Relaxed structures: P63/mmc C(0001) on Fddd RuGa2(010)

4 cells of C(0001) on 1 of RuGa2(010), with [2-1-10] along [100]; the film is strained by +1.9% and −4.0% in the plane and −0.2% along its normal. The learned potential PET-MAD placed the film on the substrate, for up to three pairs of terminations. DFT then relaxed up to 6 Å on each side of the interface, with the rest of the substrate held and the rest of the film rigid, and the same atoms of each slab alone.

The interface (C32Ga22Ru11), relaxed in r2SCAN+rVV10:
65
Lattice="4.7142 0 0 2.3571 4.3342 0 0 0 50.4" pbc="T T F"
Ga 2.378 4.318 7.667
Ru 1.189 2.159 8.412
Ga 4.732 4.331 8.85
Ga 3.542 2.168 9.504
Ru 2.36 4.332 10.369
Ga 1.183 2.163 10.931
Ga 4.716 4.331 11.665
Ru 3.538 2.166 12.359
Ga 0 0 12.974
Ga 1.179 2.167 13.694
Ru 2.357 0 14.354
Ga 3.536 2.167 15.013
Ga 0 0 15.734
Ru 1.179 2.167 16.393
Ga 2.357 0 17.053
Ga 3.536 2.167 17.773
Ru 0 0 18.433
Ga 1.179 2.167 19.092
Ga 2.357 0 19.813
Ru 3.536 2.167 20.472
Ga 0 0 21.131
Ga 1.179 2.167 21.852
Ru 2.357 0 22.512
Ga 3.536 2.167 23.171
Ga 0 0 23.891
Ru 1.18 2.166 24.555
Ga 4.715 4.333 25.21
Ga 3.538 2.166 25.939
Ru 2.359 4.333 26.511
Ga 1.182 2.166 27.404
Ga 4.716 4.332 27.994
Ru 3.54 2.164 28.519
Ga 2.36 4.331 29.151
C 1.406 0.369 32.36
C 3.762 0.368 32.362
C 1.406 1.801 32.357
C 3.763 1.802 32.357
C 2.584 2.535 32.36
C 4.941 2.535 32.354
C 2.585 3.968 32.363
C 4.942 3.969 32.358
C 2.579 1.007 35.716
C 4.936 1.007 35.716
C 1.399 1.74 35.716
C 3.756 1.741 35.716
C 3.757 3.174 35.716
C 6.115 3.174 35.716
C 2.578 3.908 35.716
C 4.935 3.908 35.716
C 1.351 0.388 39.068
C 3.708 0.388 39.068
C 1.351 1.821 39.068
C 3.708 1.821 39.068
C 2.53 2.555 39.068
C 4.887 2.555 39.068
C 2.53 3.988 39.068
C 4.887 3.988 39.068
C 2.518 1.01 42.63
C 4.875 1.01 42.63
C 1.339 1.745 42.631
C 3.697 1.745 42.631
C 3.697 3.177 42.63
C 6.054 3.177 42.63
C 2.518 3.912 42.631
C 4.875 3.912 42.631

The strained slab of P63/mmc C(0001) alone (C32), relaxed in r2SCAN+rVV10:
32
Lattice="4.7142 0 0 2.3571 4.3342 0 0 0 24" pbc="T T F"
C 1.3 0.354 6.822
C 3.657 0.354 6.822
C 1.301 1.787 6.823
C 3.658 1.788 6.823
C 2.478 2.521 6.823
C 4.836 2.521 6.823
C 2.48 3.955 6.823
C 4.837 3.955 6.823
C 2.522 1.007 10.276
C 4.879 1.008 10.276
C 1.342 1.741 10.276
C 3.699 1.741 10.276
C 3.7 3.175 10.276
C 6.057 3.175 10.276
C 2.521 3.909 10.276
C 4.878 3.908 10.276
C 1.345 0.379 13.727
C 3.702 0.379 13.727
C 1.345 1.811 13.727
C 3.702 1.811 13.727
C 2.523 2.546 13.727
C 4.88 2.546 13.727
C 2.523 3.978 13.727
C 4.88 3.978 13.727
C 2.511 1.001 17.29
C 4.869 1.001 17.29
C 1.333 1.735 17.29
C 3.69 1.735 17.29
C 3.69 3.168 17.29
C 6.047 3.168 17.29
C 2.511 3.902 17.29
C 4.869 3.902 17.29
